Relaxed structures from a DFT study of interstitial H near the interface of HfO2/SiO2 on Si(110)

They can include metastable forms and reference structures, such as a clean host or a free molecule. Learned potentials proposed many of the starting structures, and made any amorphous part.

A periodic cell (H9Hf68O260Si244, charge -1), relaxed in HSE06:
581
Lattice="10.8885 11.549 0 -10.8885 11.549 0 -0.6497 0.8591 35.8661" pbc="T T T"
Si 2.407 5.843 0.181
Si 2.554 9.851 0.249
Si 2.392 17.408 0.181
Si -2.857 5.986 0.322
Si 1.182 7.897 0.325
Si -4.161 7.965 0.27
Si 6.71 7.971 0.273
Si -8.35 9.859 0.252
Si -2.974 10.031 0.333
Si 7.897 10.037 0.349
Si -2.869 17.544 0.29
Si 1.163 19.461 0.326
Si -4.12 15.502 0.367
Si 6.767 15.51 0.386
Si -4.378 11.919 0.541
Si 6.496 11.933 0.528
Si -2.772 13.589 0.516
Si 8.108 13.594 0.537
Si -8.299 13.677 0.489
Si 2.592 13.686 0.464
Si 1.11 15.491 0.546
Si 1.114 3.935 0.557
Si -9.659 11.771 0.572
Si 1.242 11.769 0.553
Si 3.93 5.956 2.091
Si 3.924 17.512 2.088
Si -5.578 7.903 2.187
Si 5.305 7.903 2.193
Si -6.999 9.793 2.224
Si 3.885 9.794 2.232
Si -1.544 5.977 2.306
Si -0.158 7.913 2.292
Si -1.548 9.85 2.265
Si -5.531 15.612 2.286
Si 5.345 15.615 2.292
Si -1.552 17.524 2.282
Si -0.172 19.464 2.292
Si -1.566 21.399 2.279
Si -1.448 2.095 2.436
Si -5.703 11.746 2.413
Si 5.175 11.752 2.404
Si -1.44 13.639 2.418
Si -6.949 13.72 2.39
Si 3.926 13.724 2.382
Si -0.125 0.165 2.462
Si -0.19 4.052 2.461
Si -0.106 11.714 2.452
Si -0.192 15.602 2.452
Si 2.594 5.983 4.119
Si 2.59 17.536 4.117
Si -2.882 5.995 4.228
Si -4.269 7.893 4.165
Si 1.193 7.888 4.217
Si 6.616 7.89 4.168
Si -8.319 9.79 4.2
Si -2.888 9.805 4.206
Si 2.57 9.791 4.207
Si 7.99 9.806 4.217
Si -4.243 11.729 4.249
Si 6.636 11.733 4.244
Si -4.224 15.616 4.234
Si 6.658 15.62 4.238
Si -2.881 17.542 4.215
Si 1.187 19.439 4.213
Si 1.211 4.085 4.316
Si -9.64 11.729 4.311
Si 1.25 11.73 4.311
Si -8.344 13.702 4.274
Si -2.899 13.663 4.255
Si 2.54 13.705 4.272
Si 7.981 13.667 4.267
Si 1.207 15.637 4.311
Si 3.916 5.975 6.096
Si -5.608 7.89 6.099
Si 5.279 7.888 6.101
Si -6.953 9.811 6.128
Si -1.528 9.807 6.141
Si 3.937 9.811 6.132
Si 5.278 11.748 6.149
Si -5.602 15.608 6.137
Si 5.283 15.611 6.141
Si -1.53 17.535 6.141
Si 3.914 17.528 6.095
Si -1.532 21.358 6.147
Si -1.523 2.127 6.184
Si -0.166 4.065 6.224
Si -1.529 5.986 6.15
Si -0.148 7.891 6.154
Si -5.607 11.745 6.15
Si -0.168 11.739 6.161
Si 10.719 11.739 6.163
Si -6.953 13.681 6.159
Si -1.521 13.676 6.175
Si 3.933 13.685 6.157
Si -0.167 15.615 6.22
Si -0.151 19.442 6.152
Si -2.902 5.984 8.049
Si -4.281 7.889 8.03
Si 6.608 7.889 8.031
Si -9.664 11.743 8.031
Si 1.226 11.744 8.027
Si -2.903 17.532 8.041
Si 1.208 4.05 8.142
Si 2.577 5.964 8.064
Si 1.23 7.903 8.063
Si -8.307 9.823 8.064
Si -2.914 9.807 8.059
Si 2.583 9.823 8.066
Si 7.972 9.809 8.064
Si -4.256 11.751 8.066
Si 6.63 11.753 8.065
Si -8.317 13.679 8.073
Si -2.889 13.679 8.102
Si 2.572 13.682 8.073
Si 7.998 13.679 8.11
Si -4.253 15.599 8.062
Si 1.208 15.6 8.139
Si 6.636 15.601 8.065
Si 2.577 17.515 8.064
Si 1.227 19.453 8.06
Si -1.474 6 9.907
Si -0.192 11.729 9.862
Si -1.476 17.548 9.9
Si -0.195 23.278 9.867
Si -1.487 2.124 10.018
Si 3.911 5.933 10.028
Si -5.645 7.887 9.951
Si -0.137 7.919 9.969
Si 5.243 7.887 9.951
Si -6.983 9.827 10.029
Si -1.537 9.817 9.967
Si 3.907 9.828 10.03
Si -5.625 11.752 9.974
Si 5.264 11.754 9.975
Si -6.999 13.685 10.02
Si -1.484 13.673 10.008
Si 3.89 13.688 10.021
Si -5.587 15.577 10.001
Si 5.304 15.579 10.004
Si 3.911 17.482 10.029
Si -0.141 19.469 9.964
Si -1.54 21.366 9.973
Si -0.164 4.073 10.07
Si -0.163 15.623 10.068
Si 1.12 11.732 11.746
Si -2.802 6.003 11.795
Si -4.188 7.882 11.776
Si 6.697 7.882 11.776
Si -9.774 11.731 11.753
Si -4.222 11.77 11.844
Si 6.666 11.771 11.846
Si -8.528 13.717 11.843
Si 2.361 13.72 11.844
Si -4.037 15.574 11.792
Si 6.855 15.575 11.798
Si -2.808 17.551 11.784
Si 1.241 7.869 11.879
Si -2.857 9.826 11.927
Si 8.029 9.826 11.934
Si 1.235 19.417 11.873
Si 2.54 5.941 11.981
Si -8.376 9.844 11.963
Si 2.519 9.845 11.967
Si -2.787 13.609 11.966
Si 8.103 13.608 11.981
Si 2.539 17.491 11.982
Si 1.025 4.07 12.123
Si 1.023 15.62 12.124
Si -5.52 15.654 13.515
Si 5.368 15.657 13.516
Si -5.739 11.986 13.592
Si 5.15 11.992 13.596
Si -7.054 13.895 13.581
Si 3.833 13.899 13.585
Si -5.509 8.014 13.674
Si 5.381 8.01 13.677
Si -6.797 9.927 13.735
Si 4.099 9.928 13.741
Si -0.141 11.717 13.688
Si -0.144 23.259 13.699
Si -1.611 5.996 13.797
Si 4.069 6.01 13.788
Si -0.081 7.786 13.786
Si -1.403 9.691 13.828
Si -1.621 17.542 13.787
Si 4.069 17.561 13.789
Si -0.09 19.327 13.778
Si -1.411 21.234 13.841
Si -1.677 1.896 14.116
Si -0.454 3.99 14.142
Si -1.678 13.448 14.095
Si -0.464 15.54 14.139
O -9.671 11.858 14.668
O 1.22 11.879 14.655
H -5.023 12.233 14.844
H 5.876 12.255 14.838
H -2.603 6.205 14.888
H -2.613 17.753 14.877
O -4.541 8.345 14.955
O 6.348 8.334 14.96
O -7.602 14.335 15.103
O 3.29 14.341 15.108
O 0.819 7.809 15.191
O -5.264 15.508 15.18
O 5.629 15.512 15.18
O 0.819 19.327 15.177
O 3.503 5.476 15.271
O -2.146 9.336 15.26
O 3.508 17.03 15.275
O -2.154 20.877 15.273
O -7.041 9.718 15.358
O 3.86 9.711 15.364
O -2.65 13.026 15.38
O 8.247 13.026 15.41
O 0.239 4.231 15.642
O 0.204 15.779 15.65
Si -6.787 15.583 15.828
Si 4.107 15.587 15.833
Si -3.618 9.237 15.93
Si 7.259 9.236 15.94
O -4.038 10.799 16.101
O 6.841 10.802 16.089
Si -9.656 11.518 16.236
Si 1.248 11.551 16.226
O 0.426 10.166 16.357
O 0.421 21.675 16.353
Si 0.913 8.639 16.567
Si -3.269 12.142 16.62
Si 7.617 12.128 16.637
Si 0.916 20.15 16.556
Si -7.457 9.901 16.887
Si 3.44 9.926 16.889
O -8.215 11.334 16.926
O 2.695 11.365 16.898
O -10.416 12.666 17.012
O 0.512 12.712 17.004
Si -0.139 4.501 17.182
O 2.41 8.698 17.175
Si -0.195 16.038 17.187
O 2.413 20.21 17.161
O -1.492 5.386 17.34
O -3.696 8.5 17.345
O -1.557 16.908 17.336
O 7.165 8.521 17.363
O -6.857 15.467 17.411
O 4.049 15.475 17.416
O -4.352 12.983 17.503
O 6.546 12.96 17.545
O 8.78 11.621 17.641
O -2.096 11.665 17.626
O -0.056 8.057 17.688
O -0.049 19.563 17.678
O -0.472 3.161 18.01
O 1.046 5.266 17.973
O -0.52 14.696 18.015
O 0.977 16.796 17.998
O -6.377 9.91 18.088
O 4.515 9.956 18.093
Si 0.459 1.914 18.393
Si 0.467 13.492 18.393
O -3.827 5.896 18.638
O -3.881 17.46 18.616
Si -2.239 5.763 18.702
Si -2.298 17.304 18.696
O -8.968 13.837 18.987
O 1.912 13.908 19
Si -4.38 13.369 19.088
Si 6.526 13.352 19.129
O -1.927 18.878 19.13
O -1.899 7.338 19.157
Hf -4.021 7.951 19.184
Si -0.409 8.029 19.245
Hf -4.059 19.489 19.198
Si -0.424 19.53 19.226
O -3.6 14.735 19.329
Hf -7.253 15.265 19.332
Hf 3.659 15.29 19.342
O 7.318 14.717 19.352
Hf 9.107 11.108 19.505
Hf -1.771 11.161 19.493
O -0.131 1.011 19.636
Si 1.242 5.56 19.577
O 4.751 7.94 19.645
O -0.108 12.573 19.627
Si 1.193 17.055 19.606
O -6.098 7.916 19.669
Si -6.658 9.486 19.651
Si 4.227 9.522 19.653
O -5.89 13.615 19.721
O 2.827 5.593 19.799
O 5.018 13.619 19.755
O 2.778 17.084 19.798
O -3.164 9.641 19.876
O 7.712 9.615 19.908
O -3.638 12.175 19.94
O 0.589 6.999 19.976
O -0.513 9.472 19.963
O 7.273 12.163 19.993
O 0.549 18.508 19.995
O -0.524 20.957 19.978
O -1.88 4.982 20.07
O -8.149 9.803 20.125
O 2.739 9.842 20.122
O -1.946 16.562 20.089
O 0.586 4.372 20.44
O 0.499 15.918 20.508
O -5.898 16.327 20.479
O 5.025 16.384 20.482
Hf -3.888 4.57 20.718
O -5.647 10.141 20.719
O 5.252 10.143 20.731
Hf -3.929 16.107 20.733
O -4.15 6.749 21.01
O -4.224 18.27 21.004
Hf -9.279 12.997 21.055
Hf 1.589 13.055 21.075
O -7.901 14.493 21.103
O 2.998 14.53 21.119
Hf 4.434 6.655 21.377
O 9.039 11.237 21.537
O -1.873 11.351 21.524
Hf 4.544 18.231 21.459
Hf -3.974 10.787 21.597
Hf 6.915 10.764 21.645
O -7.716 12.031 21.793
O 3.153 12.065 21.771
Hf -0.786 4.574 21.9
O 3.037 7.982 22.005
O -10.162 11.201 21.979
O 0.704 11.233 21.973
Hf -6.297 13.669 21.962
Hf 4.576 13.67 21.976
Hf -0.841 16.37 21.96
O 3.126 19.537 22.026
O -1.314 7.541 22.096
Hf -8.404 10.003 22.137
Hf 2.453 10.029 22.135
O -4.52 14.634 22.077
O 6.378 14.642 22.061
O -1.4 18.889 22.148
Hf -0.924 20.91 22.24
Hf -0.888 9.521 22.252
O -2.769 5.047 22.486
O -2.904 16.598 22.542
O -3.087 9.255 22.604
O -5.229 12.031 22.61
O 5.635 12.026 22.62
O -3.089 20.73 22.624
O -1.48 2.82 22.672
O 3.374 5.577 22.747
O 0.984 2.177 22.783
Hf -3.094 7.148 22.802
O 1.019 13.73 22.838
O -1.429 14.582 22.789
O 3.447 17.148 22.799
Hf -3.251 18.647 22.889
O 0.943 20.306 22.907
O 0.469 5.524 22.971
O 5.526 7.445 23.029
O 0.933 8.824 22.97
O 0.585 17.125 22.986
O -5.233 7.421 23.106
Hf 10.13 12.385 23.214
Hf -0.782 12.536 23.273
Hf 1.727 6.974 23.417
Hf 1.829 18.54 23.463
O -7.136 14.447 23.687
Hf 7.562 14.406 23.744
O 3.762 14.461 23.718
O -7.107 10.018 23.755
O 3.714 10.084 23.75
O 8.194 12.457 23.822
Hf -3.34 14.581 23.83
O -1.102 10.592 23.899
O -2.666 12.641 23.906
O -1.074 22.002 23.883
O 5.996 16.228 24.449
Hf -5.95 11.704 24.548
O -4.902 16.227 24.509
Hf -6.864 16.408 24.496
Hf 4.037 16.406 24.545
Hf -5.971 8.521 24.633
Hf 4.78 8.491 24.587
O 6.233 10.115 24.584
O -4.605 10.166 24.613
Hf 4.945 11.681 24.573
O -2.522 6.694 24.737
Hf -8.993 13.861 24.706
Hf 1.914 13.879 24.746
O 3.258 7.063 24.797
O -4.868 13.434 24.841
O 6.052 13.41 24.805
O -2.588 18.208 24.79
O 3.383 18.672 24.84
O -10.711 12.706 24.975
O 0.192 12.761 25.032
O -7.795 12.339 25.213
O 2.131 4.283 25.256
O 0.682 6.799 25.34
O 3.127 12.358 25.265
O 2.122 15.85 25.289
Hf 8.239 10.477 25.375
Hf -2.615 10.56 25.406
O 0.74 18.357 25.357
O -2.925 3.494 25.625
O -5.069 18.717 25.737
O -2.997 15.058 25.753
O -1.238 9.184 25.926
Hf -3.713 5.442 25.993
O -4.983 7.089 25.992
O -1.271 20.671 25.961
Hf -1.075 7.323 26.12
Hf -1.081 18.803 26.076
Hf -3.859 17.05 26.217
O 8.88 11.974 26.414
O -1.964 12.022 26.484
O -6.342 9.238 26.586
O 4.501 9.207 26.609
O -5.727 11.765 26.595
O 5.237 11.804 26.636
O -6.863 16.94 26.63
Hf 6.453 13.893 26.745
O 3.929 16.984 26.668
Hf 1.829 5.71 26.778
O -9.312 13.589 26.842
Hf -4.445 13.801 26.787
Hf 1.793 17.254 26.829
O 1.625 13.617 26.899
Hf -11.013 12.053 27.009
O -3.523 9.889 27.076
O 7.329 9.86 27.058
Hf -0.077 12.08 27.069
O 4.43 14.129 27.223
O -2.297 6.144 27.33
O -9.194 10.814 27.33
O -6.485 14.047 27.279
O -2.218 17.619 27.315
O 1.77 10.842 27.373
Hf -7.678 12.339 27.387
Hf 3.266 12.364 27.416
O 6.267 15.825 27.398
O 0.158 4.743 27.549
Hf 4.646 7.288 27.459
Hf -6.384 7.376 27.457
O 2.516 7.514 27.598
O -4.611 15.64 27.589
O 0.198 16.225 27.584
O 2.487 19.114 27.621
H -4.551 17.929 27.771
Hf 5.691 10.193 27.92
Hf -5.149 10.293 27.932
O -0.112 7.467 27.985
O -0.086 18.949 27.96
O 2.46 4.48 28.345
Hf 1.218 9.011 28.257
Hf 1.124 20.581 28.266
O -0.462 1.766 28.413
O -4.109 12.708 28.437
Hf 4.444 15.768 28.426
O -0.444 10.456 28.496
O 6.848 13.197 28.515
O -0.389 13.32 28.5
Hf -6.475 15.73 28.455
O 2.503 16.127 28.499
O -0.509 21.989 28.477
Hf 1.016 3.048 28.634
Hf 1.076 14.612 28.698
O -5.534 8.562 28.932
Hf -1.096 5.684 28.965
O 5.402 8.486 28.968
O -6.694 11.412 29.004
O 4.303 11.445 29.028
Hf -1.078 17.224 28.986
O 4.972 17.646 29.026
O -6.324 17.615 29.193
O -8.326 13.365 29.266
O 2.658 13.392 29.278
O -2.601 4.609 29.717
O 8.041 11.293 29.66
O -2.6 16.176 29.726
Si -1.387 22.181 29.833
Si -1.239 10.624 29.906
O -2.754 11.171 29.877
Si -3.592 12.551 29.963
Si 7.329 12.712 29.963
O 0.22 4.31 30.119
O 1.835 8.955 30.069
O 0.22 15.888 30.147
O 1.741 20.508 30.082
O 4.706 14.871 30.329
O -6.235 14.819 30.35
O -1.698 20.724 30.357
O -1.365 9.159 30.487
O -2.628 13.715 30.494
Hf -5.471 7.277 30.61
Hf -6.834 12.67 30.565
Hf 4.122 12.704 30.593
O 8.367 13.734 30.631
O -1.137 6.697 30.669
Hf 5.325 7.197 30.67
O -1.133 18.303 30.651
O -3.599 7.684 30.923
O -0.321 11.528 30.878
O -4.902 12.383 30.884
O 6.046 12.481 30.909
O -0.484 23.036 30.864
Si -2.726 15.243 31.021
O -3.669 19.044 31.033
Si -2.682 3.737 31.062
Si -2.033 7.904 31.219
Si -2.124 19.436 31.204
O -6.883 8.392 31.369
O 4.028 8.408 31.474
Si 2.431 8.5 31.513
Si 2.414 20.027 31.486
O 0.436 2.297 31.683
Si 0.08 3.883 31.692
O 0.49 13.879 31.689
Si 0.056 15.442 31.709
Si -5.688 15.565 31.741
Si 5.237 15.627 31.713
O 4.931 17.185 31.698
O -6.003 17.116 31.795
O 1.81 7.063 31.932
O -4.093 15.382 31.858
O 6.829 15.442 31.881
O 1.815 18.582 31.911
O -1.468 4.08 32.102
O -7.631 11.782 32.124
O 3.322 11.799 32.147
Si -11.123 12.432 32.131
O -1.51 15.546 32.077
Si -0.152 12.462 32.16
O 1.131 4.661 32.644
O 1.991 9.543 32.655
O 1.071 16.225 32.689
O 2.017 21.038 32.672
O -1.951 8.241 32.802
O 4.455 14.713 32.831
O -1.922 19.87 32.758
O 9.274 12.649 32.943
O -1.569 12.653 32.921
O -6.448 14.631 32.851
Si -8.625 11.012 33.134
O -10.062 11.736 33.115
Si 1.31 6.189 33.179
Si 2.316 11.038 33.154
O 0.905 11.818 33.182
Si 1.286 17.76 33.182
O -0.154 6.6 33.695
O -0.172 18.203 33.685
Si -1.301 7.631 34.116
Si -1.32 19.24 34.088
O 2.289 6.393 34.481
Si -1.924 12.697 34.49
Si 8.965 12.701 34.515
Si -6.53 14.597 34.47
Si 4.372 14.64 34.452
O 2.271 17.968 34.478
O -8.156 10.935 34.701
O 2.787 10.911 34.717
H -5.708 8.784 34.943
H 5.159 8.799 34.95
O -2.716 11.331 34.885
O 8.18 11.336 34.922
O -2.748 14.033 34.914
O 8.15 14.04 34.945
O 2.83 14.638 34.936
O -2.465 18.436 34.899
O -2.427 6.83 34.952
O -0.631 8.806 35.011
O -5.854 13.231 35.035
O 5.048 13.268 35.008
O -8.072 14.609 34.953
O -5.774 15.945 34.983
O 5.126 15.982 34.983
O -0.651 20.392 35.013
O -0.506 1.258 35.244
H -0.479 4.607 35.288
O -0.528 12.8 35.257
H -0.49 16.179 35.281
